Relaxed structures: LaGaO3/NaSbO3 on LaGaO3(001)

Each layer is strained to the substrate's lattice, and an alloy is one ordered cell. In a superlattice, the layers' middles were held while the interfaces relaxed.

A superlattice of the two layers (Ga11La11Na13O72Sb13), relaxed in r2SCAN:
120
Lattice="5.509 0 0 0 5.509 0 0 0 46.2476" pbc="T T T"
O 3.981 1.295 0.377
O 4.258 4.019 0.385
O 0.339 0.066 1.935
O 2.402 2.808 1.941
La 5.479 2.654 1.985
La 2.752 5.441 1.983
O 4.034 1.304 3.641
O 4.211 4.052 3.636
Ga 5.499 0.008 3.888
Ga 2.765 2.771 3.934
O 1.289 1.486 4.171
O 1.469 4.234 4.171
La 2.728 0.105 5.85
O 5.137 5.471 5.842
O 3.13 2.719 5.857
La 0.03 2.861 5.852
O 1.244 1.514 7.501
O 1.511 4.268 7.501
Ga 0 0 7.788
Ga 2.755 2.755 7.788
O 3.998 1.241 8.075
O 4.265 3.995 8.075
O 0.379 0.049 9.735
La 5.478 2.637 9.735
O 2.375 2.804 9.735
La 2.785 5.391 9.735
O 3.998 1.241 11.395
O 4.265 3.995 11.395
Ga 0 0 11.682
Ga 2.755 2.755 11.682
O 1.244 1.514 11.969
O 1.511 4.268 11.969
La 2.724 0.118 13.629
O 3.134 2.705 13.629
La 0.031 2.872 13.629
O 5.13 5.46 13.629
O 1.232 1.526 15.285
O 1.512 4.272 15.275
Ga 5.504 0.002 15.568
Ga 2.761 2.761 15.567
O 4.268 3.995 15.836
O 3.986 1.23 15.853
O 0.368 0.018 17.493
La 5.5 2.666 17.477
O 2.406 2.807 17.493
La 2.785 5.418 17.562
O 4.101 1.337 19.163
O 4.227 4.029 19.203
Ga 0.019 0.001 19.436
Ga 2.742 2.736 19.431
O 1.276 1.469 19.639
O 1.423 4.172 19.681
Na 2.721 0.081 21.142
La 0.024 2.836 21.155
O 3.115 2.615 21.458
O 5.08 5.478 21.458
O 1.552 4.287 22.942
O 1.118 1.593 23.064
Sb 2.756 2.717 23.36
Sb 5.482 5.484 23.353
O 4.392 3.839 23.631
O 3.898 1.136 23.757
O 0.493 0.075 25.25
Na 5.471 2.542 25.274
O 2.262 2.901 25.255
Na 2.784 5.304 25.294
O 3.916 1.166 26.81
O 4.345 3.921 26.801
Sb 2.755 2.75 27.162
Sb 5.508 5.5 27.16
O 1.154 1.584 27.486
O 1.597 4.338 27.511
Na 2.712 0.189 29.078
O 3.249 2.628 29.06
Na 0.045 2.94 29.074
O 5.014 5.386 29.059
O 1.157 1.588 30.622
O 1.597 4.342 30.622
Sb 0 0 30.967
Sb 2.755 2.755 30.967
O 3.912 1.167 31.312
O 4.352 3.921 31.312
O 0.489 0.119 32.877
Na 5.465 2.564 32.877
O 2.266 2.874 32.877
Na 2.798 5.319 32.877
O 3.912 1.167 34.442
O 4.352 3.921 34.442
Sb 0 0 34.787
Sb 2.755 2.755 34.787
O 1.157 1.588 35.132
O 1.597 4.342 35.132
Na 2.711 0.19 36.697
O 3.243 2.635 36.697
Na 0.044 2.945 36.697
O 5.02 5.39 36.697
O 1.158 1.58 38.25
O 1.592 4.337 38.248
Sb 2.749 2.752 38.602
Sb 0.001 5.506 38.615
O 3.908 1.164 38.945
O 4.349 3.917 38.944
O 0.493 0.117 40.524
Na 5.456 2.555 40.516
O 2.242 2.874 40.496
Na 2.799 5.317 40.516
O 3.917 1.176 42.049
O 4.338 3.924 42.046
Sb 2.756 2.75 42.391
Sb 5.501 5.505 42.447
O 1.179 1.578 42.783
O 1.596 4.32 42.78
Na 2.723 0.164 44.314
O 3.263 2.633 44.299
Na 0.05 2.953 44.323
O 5.038 5.387 44.324
Ga 0.016 0.032 46.137
O 1.16 1.656 46.074
O 1.633 4.403 46.073
Sb 2.748 2.796 46.16
